Relaxed crystal structures

VP2O7 (P21), relaxed in PBE:
{"group": "P2_1", "cell": {"a": 4.858, "b": 8.112, "c": 6.884, "beta": 104.73}, "sites": [["V", "2a", 0.2119, 0, 0.2277], ["P", "2a", 0.2487, 0.2677, 0.6049], ["P", "2a", 0.3833, 0.6834, 0.008], ["O", "2a", 0.0048, 0.8341, 0.3213], ["O", "2a", 0.1408, 0.1649, 0.4164], ["O", "2a", 0.1375, 0.5614, 0.9695], ["O", "2a", 0.2854, 0.862, 0.0159], ["O", "2a", 0.4182, 0.1385, 0.7721], ["O", "2a", 0.4297, 0.1655, 0.1415], ["O", "2a", 0.449, 0.4088, 0.5838]]}

VPO4 (Cmcm), relaxed in PBE:
{"group": "Cmcm", "cell": {"a": 5.308, "b": 7.919, "c": 6.292}, "sites": [["V", "4a", 0, 0, 0], ["P", "4c", 0, 0.3481, 0.25], ["O", "8f", 0, 0.241, 0.0468], ["O", "8g", 0.2423, 0.4637, 0.25]]}

MoPO4 (Amm2), relaxed in PBE:
{"group": "Amm2", "cell": {"a": 5.761, "b": 5.653, "c": 8.304}, "sites": [["Mo", "4c", 0.2204, 0, 0], ["P", "2a", 0, 0, 0.3491], ["P", "2b", 0.5, 0, 0.6508], ["O", "4c", 0.2211, 0, 0.2495], ["O", "4c", 0.2785, 0, 0.7527], ["O", "4d", 0, 0.2126, 0.4739], ["O", "4e", 0.5, 0.2313, 0.5383]]}

RuO(PO4) (C2/c), relaxed in PBE:
{"group": "C2/c", "cell": {"a": 6.743, "b": 8.146, "c": 7.12, "beta": 116.12}, "sites": [["Ru", "4b", 0, 0.5, 0], ["P", "4e", 0, 0.1716, 0.25], ["O", "8f", 0.1852, 0.0576, 0.4016], ["O", "8f", 0.0887, 0.2762, 0.1206], ["O", "4e", 0, 0.5619, 0.25]]}

CrVO(PO4) (C2/c), relaxed in PBE:
{"group": "C2/c", "cell": {"a": 7.586, "b": 7.587, "c": 7.317, "beta": 121.76}, "sites": [["Cr", "4b", 0, 0.5, 0], ["V", "4c", 0.25, 0.25, 0], ["P", "4e", 0, 0.1288, 0.25], ["O", "8f", 0.1901, 0.0069, 0.3797], ["O", "8f", 0.044, 0.2484, 0.1074], ["O", "4e", 0, 0.6165, 0.25]]}

Mg7V2O9 (P-31m), relaxed in PBE:
{"group": "P-31m", "cell": {"a": 5.194, "c": 7.441}, "sites": [["Mg", "1a", 0, 0, 0], ["V", "2c", "1/3", "2/3", 0], ["O", "6k", 0.328, 0, 0.1726], ["Mg", "6k", 0.6662, 0, 0.3347], ["O", "1b", 0, 0, 0.5], ["O", "2d", "1/3", "2/3", 0.5]]}

Fe4O3(PO4)2 (P-1), relaxed in PBE:
{"group": "P-1", "cell": {"a": 5.736, "b": 5.522, "c": 9.031, "alpha": 91.78, "beta": 99.28, "gamma": 121.88}, "sites": [["Fe", "2i", 0.2067, 0.3753, 0.0023], ["Fe", "2i", 0.6078, 0.4461, 0.3424], ["P", "2i", 0.2386, 0.7311, 0.3132], ["O", "1a", 0, 0, 0], ["O", "2i", 0.5565, 0.4989, 0.1431], ["O", "2i", 0.103, 0.58, 0.144], ["O", "2i", 0.3653, 0.5701, 0.3995], ["O", "2i", 1.0073, 0.7069, 0.3897], ["O", "2i", 0.4742, 1.0467, 0.3177]]}

Fe3O3(PO4) (R3m), relaxed in PBE:
{"group": "R3m", "cell": {"a": 8.088, "c": 6.874}, "sites": [["Fe", "9b", 0.1298, -0.1298, 0.3978], ["P", "3a", 0, 0, -0.0107], ["O", "9b", -0.1274, 0.1274, 0.509], ["O", "9b", -0.1052, 0.1052, 0.9269], ["O", "3a", 0, 0, 0.2215]]}

Fe4O3(PO4)2 (C2), relaxed in PBE:
{"group": "C2", "cell": {"a": 15.39, "b": 5.533, "c": 8.185, "beta": 122.33}, "sites": [["Fe", "4c", 0.9616, 0.029, 0.8064], ["Fe", "4c", 0.227, -0.007, 0.092], ["P", "4c", 0.9175, 0.5318, 0.5517], ["O", "4c", 0.0955, 0.0489, 0.0373], ["O", "4c", 0.2571, 0.1949, 0.9631], ["O", "4c", 0.3109, 0.0495, 0.3698], ["O", "4c", 0.946, 0.2736, 0.6323], ["O", "4c", 0.9312, 0.7112, 0.7068], ["O", "2b", 0, 0.6196, 0.5]]}
